Relaxed structures from a DFT study of an N vacancy near the interface of Si3N4 on the polar faces of GaN

They can include metastable forms and reference structures, such as a clean host or a free molecule. Learned potentials proposed many of the starting structures, and made any amorphous part.

A periodic cell (Ga75H21N145Si50, charge +3), relaxed in HSE06:
291
Lattice="11.4786 0 0 -0.4415 11.4701 0 -0.2932 -0.2245 23.9293" pbc="T T T"
H 7.303 10.271 0.03
N 10.163 1.223 0.453
N 0.028 6.628 0.558
N 9.183 4.4 0.69
N 7.001 1.965 0.815
N 3.847 2.712 0.837
N 6.134 4.981 0.764
N 2.174 8.855 0.847
N 10.547 9.632 0.806
N 4.307 11.094 0.764
N 1.694 0.429 0.867
N 0.761 3.56 0.85
N 3.061 5.774 0.893
N 8.315 7.355 0.947
N 5.276 8.079 0.909
N 7.431 10.395 1.02
Ga 8.744 2.495 1.26
Ga 9.242 10.967 1.337
Ga 6.54 0.266 1.439
Ga 0.41 1.674 1.369
Ga 5.7 3.17 1.413
Ga 10.952 4.871 1.428
Ga 4.758 6.263 1.423
Ga 1.789 7.029 1.376
Ga 10.14 7.841 1.372
Ga 0.851 10.18 1.403
Ga 3.384 0.901 1.458
Ga 2.589 4.08 1.471
Ga 7.85 5.56 1.466
Ga 3.928 9.341 1.491
Ga 7.007 8.61 1.578
N 0.37 1.74 3.348
N 8.814 2.504 3.279
N 10.122 7.846 3.337
N 9.238 10.936 3.318
N 6.551 0.193 3.401
N 3.495 0.947 3.411
N 5.672 3.261 3.376
N 2.587 3.997 3.417
N 10.982 4.832 3.352
N 7.892 5.549 3.392
N 4.834 6.315 3.397
N 1.707 7.089 3.367
N 3.928 9.366 3.416
N 0.83 10.121 3.381
N 7.021 8.61 3.485
Ga 1.702 0.451 3.979
Ga 10.108 1.238 3.994
Ga 7.03 1.993 3.951
Ga 3.922 2.732 4.025
Ga 0.82 3.507 3.995
Ga 9.227 4.265 3.983
Ga 6.12 5.027 4.022
Ga 3.043 5.803 3.975
Ga -0.034 6.6 4.023
Ga 8.368 7.331 4.027
Ga 2.143 8.861 4.019
Ga 10.548 9.645 3.986
Ga 7.471 10.428 4.007
Ga 5.244 8.083 4.058
Ga 4.365 11.157 4.053
N 7.037 1.987 5.937
N 9.243 4.273 5.946
N 1.716 0.457 5.964
N 10.118 1.224 5.968
N 3.934 2.742 5.985
N 0.837 3.507 5.961
N 6.146 5.031 5.974
N 3.051 5.803 5.954
N -0.039 6.582 5.987
N 8.371 7.342 5.988
N 5.251 8.094 6.003
N 2.159 8.875 5.979
N 10.554 9.645 5.965
N 7.478 10.416 5.97
N 4.372 11.159 6.007
Ga 6.587 0.214 6.592
Ga 3.475 0.966 6.607
Ga 0.408 1.726 6.61
Ga 8.789 2.492 6.582
Ga 5.705 3.241 6.585
Ga 2.608 4.02 6.584
Ga 11.009 4.781 6.577
Ga 7.912 5.543 6.56
Ga 4.814 6.296 6.589
Ga 1.749 7.085 6.58
Ga 10.133 7.874 6.599
Ga 7.024 8.63 6.563
Ga 3.922 9.374 6.604
Ga 0.845 10.154 6.602
Ga 9.236 10.917 6.597
N 11.037 4.783 8.549
N 7.924 5.555 8.523
N 1.765 7.088 8.542
N 7.023 8.634 8.528
N 6.587 0.202 8.572
N 3.482 0.967 8.576
N 0.423 1.716 8.599
N 8.798 2.502 8.554
N 5.712 3.237 8.556
N 2.618 4.014 8.556
N 4.832 6.284 8.554
N 10.149 7.897 8.613
N 3.924 9.361 8.559
N 0.858 10.152 8.602
N 9.239 10.916 8.582
Ga 9.261 4.293 9.124
Ga 6.166 5.013 9.149
Ga 0.017 6.571 9.101
Ga 8.338 7.351 9.069
Ga 5.258 8.082 9.119
Ga 10.122 1.235 9.191
Ga 7.036 1.983 9.192
Ga 3.942 2.747 9.191
Ga 0.879 3.496 9.209
Ga 3.059 5.79 9.177
Ga 2.172 8.86 9.212
Ga 10.585 9.715 9.208
Ga 7.469 10.404 9.184
Ga 4.358 11.149 9.156
Ga 1.752 0.449 9.271
N 8.375 7.384 11.041
N 10.105 1.236 11.142
N 9.295 4.348 11.079
N 6.214 4.995 11.135
N 3.052 5.79 11.137
N 0.012 6.626 11.087
N 5.277 8.044 11.073
N 4.324 11.103 11.105
N 7.055 1.971 11.183
N 3.954 2.754 11.163
N 0.878 3.505 11.215
N 2.182 8.832 11.19
N 7.462 10.387 11.176
N 1.769 0.42 11.276
Ga 10.15 7.905 11.362
N 10.581 9.73 11.421
Ga 6.514 0.167 11.72
Ga 8.836 2.57 11.714
Ga 11.066 4.854 11.654
Ga 7.96 5.606 11.654
Ga 4.842 6.249 11.685
Ga 7.013 8.591 11.675
Ga 3.973 9.3 11.708
Ga 3.546 0.968 11.831
Ga 0.396 1.697 11.838
Ga 5.718 3.221 11.773
Ga 1.759 7.056 11.817
Ga 2.644 4.027 11.861
Ga 9.139 11.021 11.884
Ga 0.984 10.11 12.021
H 0.244 1.49 13.38
N 6.098 -0.022 13.548
H 3.894 1.162 13.462
N 9.061 2.999 13.571
N 8.461 5.877 13.563
N 5.001 6.091 13.605
N 6.91 8.215 13.579
N -0.368 5.115 13.678
N 4.105 8.755 13.746
N 2.89 4.235 13.767
N 1.642 7.116 13.763
N 9.023 0.028 13.945
N 5.55 3.158 13.86
H 0.12 4.236 13.903
N 1.566 9.798 13.962
H 6.505 3.394 14.141
Si 9.408 4.583 14.119
H 4.391 9.693 14.073
Si 5.407 7.613 14.206
Si 4.498 4.628 14.322
Si 8.061 7.273 14.316
Si 5.517 1.32 14.533
Si 2.488 8.421 14.489
H 9.313 11.013 14.506
H 0.427 2.438 14.56
Si 6.951 11.242 14.627
Si 8.83 1.748 14.72
Si 0.665 6.222 14.767
N 7.224 1.433 15.228
N 0.555 3.205 15.225
Si 2.169 3.724 15.211
Si 0.892 10.551 15.272
N 1.514 0.746 15.524
N 10.673 10.582 15.699
N 3.379 2.667 15.807
N 9.29 4.337 15.771
N 8.537 7.903 15.807
N 4.645 0.426 15.904
N 5.741 7.643 15.907
N 6.602 10.204 15.915
N 10.055 1.772 15.963
N 4.58 4.848 16.043
N 1.75 5.292 16.144
N -0.334 6.723 16.076
Si 10.62 3.362 16.242
N 2.844 7.996 16.163
Si -0.118 0.746 16.308
Si 3.014 1.116 16.303
H 9.161 5.1 16.423
Si 7.052 8.65 16.45
Si 9.861 7.563 16.915
Si 4.412 7.915 16.921
N 1.311 9.969 16.899
Si 5.271 10.874 16.928
Si 4.436 3.369 16.982
H 6.335 2.139 17.062
Si 3.322 5.462 17.088
Si 0.395 5.646 17.301
Si -0.334 10.163 17.332
N 4.266 9.556 17.52
Si 2.533 9.126 17.638
N 5.594 2.392 17.72
N 11.075 4.118 17.683
H 6.839 6.032 17.808
N 2.544 1.359 17.92
N 10.324 8.874 17.948
N -0.138 0.276 18.022
N 3.257 4.049 18.071
N 9.423 6.397 18.075
N 3.993 6.68 18.074
N 7.111 8.776 18.141
N 6.83 0.142 18.164
H 2.036 0.611 18.366
N 0.612 6.689 18.642
H 8.705 2.095 18.754
Si 7.934 5.968 18.793
Si 2.596 2.738 18.93
Si 7.357 10.38 18.883
Si 5.857 1.292 19.145
Si 10.04 3.834 19.135
N 9.635 2.162 19.154
N 8.35 4.403 19.34
N 2.1 8.819 19.345
Si 10.555 6.489 19.429
Si 10.369 0.649 19.456
N 8.973 10.648 19.494
Si 6.5 8.118 19.717
Si 10.097 9.277 19.656
Si 4.26 6.255 19.814
N 4.945 -0.065 19.919
N 1.262 3.015 19.993
Si 1.608 7.247 19.998
N 3.809 2.316 20.05
N 5.403 4.885 20.12
N 10.911 4.953 20.11
N 7.495 6.845 20.225
N 4.885 7.91 20.224
N 2.567 5.843 20.304
N 9.874 7.757 20.326
N 6.618 9.752 20.299
N 6.379 2.472 20.355
Si 7.096 4.031 20.441
N 2.125 0.32 20.491
N -0.031 9.873 20.583
Si 1.714 10.062 20.582
Si 1.116 4.641 20.657
Si 3.755 0.753 20.771
Si 4.878 3.365 20.751
Si 4.763 9.743 20.789
Si 1.114 1.581 21.082
H -0.393 10.674 21.118
N 10.985 0.901 21.162
Si 8.669 7.354 21.486
H 0.143 8.214 21.515
N 0.678 7.348 21.565
N 3.129 9.879 21.657
Si 7.238 10.09 21.912
N 8.357 0.268 22.153
N 7.351 4.297 22.167
N 0.76 4.822 22.349
N 8.164 8.729 22.307
N 4.067 0.946 22.442
N 4.503 3.634 22.402
N 9.531 6.017 22.37
N 5.512 10.15 22.377
H 7.555 0.815 22.484
Si 9.795 1.239 22.53
N 1.669 2.296 22.548
N 10.114 3.017 22.526
H 5.479 6.104 22.545
Si -0.183 6.226 22.678
Si 8.959 4.381 22.847
Si 5.777 4.714 22.949
Si 4.043 10.836 22.945
Si 3.423 2.403 23.051
Si 0.367 3.338 23.063
H 10.193 9.395 23.717
H 5.029 7.905 23.821
H 1.934 8.632 23.757
H 7.97 7.286 23.868

A periodic cell (Ga75H21N145Si50, charge +3), relaxed in HSE06:
291
Lattice="11.4786 0 0 -0.4415 11.4701 0 -0.2932 -0.2245 23.9293" pbc="T T T"
H 7.263 10.296 0.026
N 10.155 1.228 0.45
N 0.023 6.632 0.543
N 9.178 4.405 0.685
N 6.991 1.968 0.813
N 3.838 2.715 0.838
N 0.755 3.566 0.84
N 6.127 4.984 0.761
N 2.164 8.86 0.843
N 10.536 9.638 0.799
N 4.301 11.091 0.772
N 1.684 0.434 0.862
N 3.052 5.779 0.885
N 8.305 7.36 0.935
N 5.265 8.081 0.904
N 7.418 10.402 1.016
Ga 8.733 2.501 1.257
Ga 9.23 10.971 1.329
Ga 6.53 0.272 1.445
Ga 0.401 1.68 1.364
Ga 5.69 3.175 1.41
Ga 10.946 4.876 1.419
Ga 4.749 6.266 1.417
Ga 1.779 7.033 1.368
Ga 10.131 7.844 1.36
Ga 0.839 10.185 1.397
Ga 3.374 0.903 1.456
Ga 2.58 4.085 1.466
Ga 7.842 5.566 1.458
Ga 3.916 9.34 1.493
Ga 6.998 8.615 1.569
N 0.354 1.747 3.342
N 8.799 2.51 3.275
N 10.968 4.839 3.343
N 10.107 7.851 3.327
N 9.222 10.942 3.311
N 6.536 0.2 3.403
N 3.479 0.953 3.407
N 5.657 3.267 3.372
N 2.571 4.004 3.41
N 7.877 5.555 3.384
N 4.818 6.321 3.391
N 1.691 7.094 3.36
N 3.912 9.37 3.415
N 0.814 10.128 3.375
N 7.006 8.616 3.477
Ga 7.015 2.001 3.949
Ga 1.685 0.459 3.974
Ga 10.093 1.244 3.988
Ga 3.905 2.739 4.02
Ga 0.805 3.514 3.989
Ga 9.212 4.272 3.976
Ga 6.105 5.034 4.015
Ga 3.027 5.809 3.968
Ga -0.05 6.606 4.015
Ga 8.353 7.338 4.018
Ga 2.126 8.868 4.013
Ga 10.531 9.651 3.977
Ga 7.456 10.434 4.002
Ga 4.348 11.163 4.05
Ga 5.229 8.088 4.052
N 7.016 1.996 5.933
N 9.221 4.282 5.939
N 3.029 5.811 5.946
N 1.694 0.467 5.959
N 10.098 1.233 5.962
N 3.911 2.751 5.979
N 0.816 3.515 5.954
N 6.124 5.039 5.967
N -0.061 6.59 5.98
N 8.35 7.351 5.979
N 5.231 8.103 5.996
N 2.137 8.884 5.972
N 10.532 9.653 5.957
N 7.457 10.423 5.965
N 4.35 11.169 6.003
Ga 6.565 0.222 6.585
Ga 3.453 0.975 6.602
Ga 0.387 1.738 6.608
Ga 8.768 2.501 6.576
Ga 5.681 3.249 6.578
Ga 2.584 4.029 6.58
Ga 10.987 4.787 6.571
Ga 7.89 5.553 6.553
Ga 4.791 6.305 6.58
Ga 1.728 7.093 6.57
Ga 10.11 7.882 6.591
Ga 7.003 8.637 6.558
Ga 3.901 9.383 6.596
Ga 0.822 10.164 6.593
Ga 9.215 10.927 6.589
N 8.771 2.513 8.547
N 5.681 3.245 8.546
N 11.008 4.789 8.54
N 7.893 5.566 8.515
N 4.803 6.297 8.543
N 1.74 7.101 8.53
N 6.997 8.643 8.524
N 6.56 0.211 8.564
N 3.456 0.978 8.571
N 0.398 1.732 8.598
N 2.588 4.026 8.554
N 10.119 7.906 8.605
N 3.898 9.373 8.551
N 0.831 10.165 8.592
N 9.214 10.928 8.575
Ga 9.229 4.305 9.119
Ga 6.132 5.022 9.135
Ga -0.01 6.577 9.083
Ga 8.308 7.359 9.067
Ga 5.23 8.093 9.113
Ga 4.332 11.161 9.149
Ga 10.096 1.247 9.183
Ga 7.008 1.993 9.181
Ga 3.911 2.759 9.188
Ga 0.849 3.512 9.219
Ga 3.033 5.802 9.168
Ga 2.144 8.874 9.196
Ga 10.559 9.724 9.196
Ga 7.444 10.414 9.174
Ga 1.725 0.462 9.265
N 8.342 7.39 11.047
N 10.077 1.249 11.135
N 9.247 4.362 11.07
N 6.161 5.003 11.113
N 3.023 5.807 11.13
N -0.015 6.632 11.053
N 5.246 8.06 11.068
N 4.294 11.116 11.099
N 7.021 1.98 11.17
N 3.917 2.768 11.161
N 0.846 3.526 11.235
N 2.149 8.854 11.175
N 7.435 10.401 11.165
N 1.739 0.435 11.27
Ga 10.123 7.907 11.34
N 10.552 9.736 11.411
Ga 7.897 5.612 11.643
Ga 6.487 0.177 11.71
Ga 8.801 2.581 11.698
Ga 11.016 4.868 11.673
Ga 4.809 6.265 11.682
Ga 6.982 8.609 11.672
Ga 3.938 9.315 11.698
Ga 3.516 0.983 11.825
Ga 0.365 1.711 11.838
Ga 5.685 3.229 11.762
Ga 1.726 7.074 11.772
Ga 2.62 4.05 11.877
Ga 9.114 11.03 11.868
Ga 0.95 10.127 12.01
H 0.209 1.472 13.377
N 6.08 -0.015 13.54
H 3.874 1.175 13.457
N 9.019 3.005 13.557
N 10.866 5.294 13.595
N 8.211 5.824 13.586
N 4.984 6.124 13.601
N 6.858 8.276 13.579
N 1.527 7.16 13.733
N 4.031 8.763 13.739
N 5.553 3.163 13.85
N 2.927 4.281 13.771
N 9.006 0.035 13.937
N 1.521 9.833 13.969
H 6.517 3.382 14.116
Si 9.298 4.615 14.076
H 4.3 9.703 14.074
Si 5.356 7.652 14.195
H 0.214 3.983 14.251
Si 4.533 4.651 14.329
Si 7.954 7.264 14.314
Si 5.503 1.326 14.524
Si 0.275 6.406 14.497
Si 2.418 8.433 14.504
H 9.296 11.017 14.494
H 0.553 2.416 14.592
Si 6.933 11.239 14.619
Si 8.81 1.752 14.696
N 0.53 3.354 15.023
N 7.215 1.429 15.226
Si 2.222 3.867 15.242
Si 0.858 10.612 15.268
N 1.451 0.823 15.534
N 9.245 4.373 15.741
N 10.643 10.604 15.706
N 3.339 2.699 15.829
N 8.502 7.895 15.788
N 4.618 0.442 15.894
N 10.071 1.822 15.924
N 5.706 7.663 15.893
N 6.583 10.213 15.914
N -0.351 6.749 16.041
N 4.637 4.821 16.058
Si 10.562 3.42 16.214
N 2.811 8.039 16.166
Si -0.17 0.752 16.337
Si 2.984 1.145 16.301
N 1.877 5.246 16.309
H 9.126 5.139 16.394
Si 7.024 8.656 16.445
Si 9.828 7.566 16.902
Si 4.383 7.924 16.919
N 1.3 10.032 16.89
Si 5.255 10.885 16.928
Si 4.487 3.335 16.979
H 6.379 2.077 17.061
Si 3.398 5.407 17.168
Si 0.476 5.679 17.236
Si -0.346 10.17 17.331
N 4.251 9.571 17.521
N 11.091 4.14 17.63
Si 2.516 9.163 17.619
N 5.638 2.353 17.708
H 6.826 6.026 17.805
N 2.551 1.353 17.93
N 10.308 8.878 17.932
N -0.162 0.281 18.029
N 9.408 6.394 18.053
N 4.033 6.685 18.084
N 7.099 8.769 18.137
N 6.824 0.13 18.169
N 3.406 4.009 18.151
H 2.051 0.604 18.381
N 0.606 6.712 18.602
Si 7.926 5.967 18.785
H 8.664 2.122 18.869
Si 2.648 2.723 18.948
Si 7.349 10.371 18.883
N 9.642 2.175 19.128
Si 10.048 3.845 19.098
Si 5.857 1.282 19.157
N 8.357 4.408 19.335
N 2.092 8.833 19.327
Si 10.559 6.488 19.389
Si 10.354 0.654 19.463
N 8.964 10.647 19.494
Si 10.088 9.275 19.649
Si 6.496 8.114 19.718
Si 4.27 6.257 19.824
N 4.955 -0.085 19.936
N 1.296 3.018 19.986
Si 1.602 7.253 19.965
N 3.844 2.274 20.068
N 5.414 4.884 20.143
N 10.929 4.954 20.073
N 7.493 6.841 20.219
N 4.885 7.909 20.242
N 2.562 5.848 20.275
N 9.875 7.747 20.302
N 6.622 9.743 20.304
N 6.401 2.471 20.354
Si 7.103 4.039 20.443
N 2.125 0.314 20.495
Si 1.127 4.643 20.638
N -0.039 9.874 20.573
Si 1.709 10.057 20.58
Si 3.761 0.72 20.793
Si 4.894 3.352 20.757
Si 4.767 9.733 20.797
Si 1.119 1.583 21.075
H -0.399 10.678 21.105
N 10.984 0.907 21.157
N 0.679 7.349 21.541
Si 8.677 7.347 21.472
H 0.139 8.211 21.494
N 3.128 9.879 21.659
Si 7.246 10.082 21.913
N 8.36 0.265 22.148
N 7.353 4.301 22.169
N 0.761 4.822 22.33
N 8.18 8.724 22.298
N 4.506 3.625 22.403
N 9.537 6.012 22.353
N 5.516 10.138 22.386
H 7.556 0.809 22.477
N 4.065 0.934 22.461
Si 9.793 1.242 22.53
N 1.669 2.295 22.544
N 10.112 3.019 22.521
H 5.471 6.105 22.546
Si -0.179 6.226 22.66
Si 8.96 4.383 22.843
Si 5.774 4.715 22.945
Si 4.045 10.825 22.956
Si 3.421 2.398 23.052
Si 0.368 3.342 23.053
H 10.18 9.4 23.709
H 5.015 7.91 23.816
H 1.926 8.639 23.753
H 7.96 7.293 23.856

A periodic cell (Ga75H21N145Si50, charge +2, net moment 1 μB), relaxed in HSE06:
291
Lattice="11.4786 0 0 -0.4415 11.4701 0 -0.2932 -0.2245 23.9293" pbc="T T T"
H 7.293 10.279 0.022
N 10.164 1.223 0.451
N 0.029 6.626 0.555
N 9.184 4.399 0.686
N 7.001 1.964 0.815
N 3.848 2.711 0.835
N 0.763 3.558 0.847
N 6.135 4.98 0.762
N 2.172 8.854 0.845
N 10.545 9.631 0.803
N 4.309 11.091 0.757
N 1.692 0.428 0.865
N 3.06 5.773 0.891
N 8.313 7.355 0.941
N 5.273 8.077 0.907
N 7.429 10.395 1.014
Ga 8.744 2.494 1.261
Ga 9.24 10.966 1.335
Ga 6.539 0.265 1.441
Ga 0.409 1.673 1.372
Ga 5.699 3.169 1.414
Ga 10.953 4.869 1.427
Ga 4.757 6.261 1.425
Ga 1.788 7.027 1.378
Ga 10.139 7.839 1.37
Ga 0.849 10.179 1.405
Ga 3.383 0.899 1.455
Ga 2.588 4.079 1.473
Ga 7.851 5.559 1.465
Ga 3.925 9.34 1.491
Ga 7.006 8.611 1.574
N 8.81 2.503 3.28
N 10.977 4.831 3.349
N 10.117 7.844 3.332
N 9.232 10.935 3.314
N 6.547 0.192 3.401
N 3.489 0.946 3.408
N 0.365 1.739 3.35
N 5.667 3.26 3.375
N 2.581 3.997 3.418
N 7.888 5.547 3.388
N 4.827 6.314 3.397
N 1.701 7.088 3.366
N 3.921 9.364 3.415
N 0.825 10.12 3.379
N 7.016 8.61 3.479
Ga 1.696 0.449 3.988
Ga 10.103 1.235 4
Ga 7.025 1.992 3.955
Ga 3.915 2.731 4.029
Ga 0.813 3.507 4.003
Ga 9.223 4.265 3.989
Ga 6.115 5.027 4.025
Ga 3.035 5.804 3.984
Ga -0.04 6.599 4.026
Ga 8.363 7.331 4.027
Ga 2.135 8.86 4.028
Ga 10.543 9.645 3.988
Ga 7.468 10.426 4.012
Ga 5.239 8.082 4.06
Ga 4.359 11.156 4.055
N 7.028 1.986 5.937
N 9.236 4.274 5.949
N 1.705 0.454 5.97
N 10.109 1.221 5.971
N 3.922 2.741 5.985
N 0.824 3.51 5.966
N 6.136 5.031 5.973
N 3.036 5.805 5.959
N -0.05 6.582 5.98
N 8.361 7.341 5.978
N 5.242 8.094 6.001
N 2.145 8.872 5.986
N 10.544 9.644 5.957
N 7.472 10.414 5.971
N 4.363 11.158 6.005
Ga 6.579 0.211 6.597
Ga 3.465 0.963 6.614
Ga 0.398 1.728 6.62
Ga 8.781 2.492 6.589
Ga 5.695 3.241 6.589
Ga 2.596 4.02 6.593
Ga 10.999 4.79 6.597
Ga 7.904 5.547 6.568
Ga 4.802 6.296 6.594
Ga 1.728 7.083 6.601
Ga 10.122 7.875 6.607
Ga 7.019 8.626 6.572
Ga 3.911 9.372 6.609
Ga 0.826 10.15 6.622
Ga 9.233 10.91 6.614
N 7.911 5.559 8.521
N 7.015 8.63 8.528
N 6.574 0.201 8.57
N 3.468 0.963 8.578
N 0.411 1.722 8.603
N 8.788 2.501 8.554
N 5.698 3.236 8.553
N 2.603 4.014 8.56
N 11.023 4.801 8.566
N 4.813 6.283 8.552
N 1.731 7.087 8.562
N 10.131 7.901 8.581
N 3.91 9.359 8.558
N 0.833 10.145 8.616
N 9.237 10.906 8.592
Ga 9.244 4.297 9.136
Ga 8.347 7.355 9.099
Ga 5.25 8.08 9.122
Ga 10.111 1.228 9.196
Ga 7.025 1.982 9.193
Ga 3.927 2.745 9.196
Ga 0.859 3.506 9.222
Ga 6.154 5.015 9.152
Ga 3.038 5.794 9.185
Ga -0.033 6.604 9.162
Ga 2.158 8.86 9.222
Ga 7.462 10.401 9.185
Ga 4.345 11.145 9.164
Ga 1.733 0.443 9.276
Ga 10.563 9.677 9.277
N 8.349 7.376 11.037
N 10.092 1.239 11.144
N 9.272 4.348 11.082
N 6.188 4.988 11.125
N 3.03 5.794 11.139
N -0.049 6.661 11.141
N 5.26 8.042 11.066
N 4.311 11.098 11.109
N 7.041 1.971 11.179
N 3.936 2.75 11.162
N 0.859 3.515 11.226
N 2.174 8.832 11.196
N 7.451 10.395 11.167
N 1.752 0.42 11.274
N 10.566 9.725 11.419
Ga 6.504 0.166 11.716
Ga 8.823 2.573 11.717
Ga 11.038 4.868 11.671
Ga 7.929 5.606 11.685
Ga 4.826 6.251 11.686
Ga 10.065 7.898 11.707
Ga 6.996 8.595 11.675
Ga 3.966 9.293 11.724
Ga 3.529 0.963 11.844
Ga 0.381 1.7 11.839
Ga 5.701 3.218 11.768
Ga 1.727 7.058 11.818
Ga 2.632 4.03 11.865
Ga 9.133 11.017 11.883
Ga 0.968 10.107 12.018
H 0.235 1.486 13.382
N 6.106 -0.007 13.548
H 3.846 1.143 13.454
N 9.054 2.989 13.574
N 8.359 5.841 13.587
N 5.02 6.085 13.595
N 6.957 8.253 13.567
N 11.078 5.122 13.69
N 4.142 8.729 13.748
N 2.907 4.235 13.766
N 1.65 7.108 13.766
N 9.032 0.02 13.942
N 5.56 3.146 13.865
H 0.078 4.24 13.924
N 1.595 9.79 13.962
H 6.519 3.396 14.122
Si 9.347 4.592 14.121
Si 8.363 7.457 14.104
H 4.42 9.666 14.08
Si 5.494 7.591 14.2
Si 4.516 4.633 14.318
H 0.437 2.447 14.547
Si 2.518 8.405 14.483
H 9.321 10.998 14.496
Si 5.559 1.327 14.554
Si 6.963 11.221 14.62
Si 8.845 1.737 14.72
Si 0.645 6.228 14.752
N 7.245 1.417 15.244
N 0.567 3.209 15.217
Si 2.181 3.731 15.208
Si 0.919 10.545 15.269
N 1.537 0.744 15.519
N 10.699 10.58 15.695
N 3.388 2.673 15.811
N 9.288 4.325 15.777
N 8.58 7.928 15.771
N 4.666 0.432 15.908
N 5.763 7.63 15.907
N 6.615 10.188 15.909
N 10.075 1.768 15.957
N 4.591 4.85 16.041
N 1.762 5.29 16.145
N -0.319 6.727 16.081
Si 10.628 3.365 16.231
N 2.864 7.99 16.164
Si -0.095 0.745 16.298
Si 3.033 1.118 16.299
H 9.144 5.093 16.419
Si 7.094 8.617 16.409
Si 9.86 7.576 16.891
Si 4.439 7.914 16.909
N 1.335 9.972 16.9
Si 5.294 10.861 16.918
Si 4.449 3.375 16.98
H 6.346 2.141 17.058
Si 3.33 5.468 17.081
Si 0.408 5.648 17.292
Si -0.312 10.161 17.327
N 4.283 9.553 17.52
Si 2.554 9.118 17.63
N 5.609 2.397 17.719
N 11.085 4.119 17.676
H 6.844 6.031 17.803
N 2.559 1.362 17.918
N 10.352 8.872 17.949
N -0.12 0.276 18.017
N 3.272 4.055 18.074
N 9.431 6.407 18.064
N 4.007 6.682 18.071
N 7.134 8.769 18.121
N 6.848 0.139 18.158
H 2.048 0.613 18.36
N 0.625 6.683 18.642
H 8.724 2.091 18.732
Si 7.946 5.97 18.779
Si 2.606 2.743 18.925
Si 7.376 10.37 18.864
Si 5.878 1.289 19.136
N 9.645 2.161 19.15
Si 10.049 3.835 19.123
N 8.358 4.405 19.331
N 2.113 8.816 19.343
Si 10.382 0.648 19.446
Si 10.561 6.493 19.413
N 8.988 10.646 19.488
Si 10.114 9.276 19.646
Si 6.514 8.117 19.693
Si 4.27 6.257 19.804
N 4.96 -0.061 19.915
N 1.268 3.016 19.987
Si 1.618 7.246 19.994
N 3.808 2.322 20.057
N 5.413 4.886 20.12
N 10.914 4.955 20.104
N 7.506 6.844 20.216
N 4.901 7.911 20.216
N 2.579 5.844 20.305
N 9.888 7.757 20.323
N 6.632 9.75 20.285
N 6.388 2.473 20.35
Si 7.103 4.036 20.432
N 2.137 0.318 20.489
Si 1.12 4.642 20.648
N -0.018 9.872 20.583
Si 1.727 10.06 20.576
Si 4.887 3.364 20.747
Si 3.767 0.756 20.765
Si 4.779 9.741 20.777
Si 1.125 1.581 21.075
H -0.381 10.672 21.117
N 10.995 0.902 21.157
Si 8.678 7.353 21.475
H 0.153 8.213 21.515
N 0.689 7.348 21.568
N 3.143 9.878 21.65
Si 7.251 10.086 21.899
N 8.369 0.265 22.146
N 7.358 4.297 22.162
N 0.764 4.82 22.344
N 8.175 8.727 22.301
N 4.076 0.945 22.439
N 4.513 3.631 22.401
N 9.537 6.016 22.367
N 5.526 10.15 22.367
H 7.566 0.809 22.478
Si 9.803 1.238 22.523
N 1.677 2.296 22.544
N 10.119 3.016 22.523
H 5.485 6.103 22.544
Si -0.177 6.225 22.673
Si 8.964 4.381 22.843
Si 5.784 4.712 22.946
Si 4.054 10.833 22.936
Si 3.43 2.401 23.046
Si 0.373 3.337 23.059
H 10.19 9.393 23.714
H 5.024 7.902 23.819
H 1.929 8.629 23.755
H 7.969 7.284 23.861
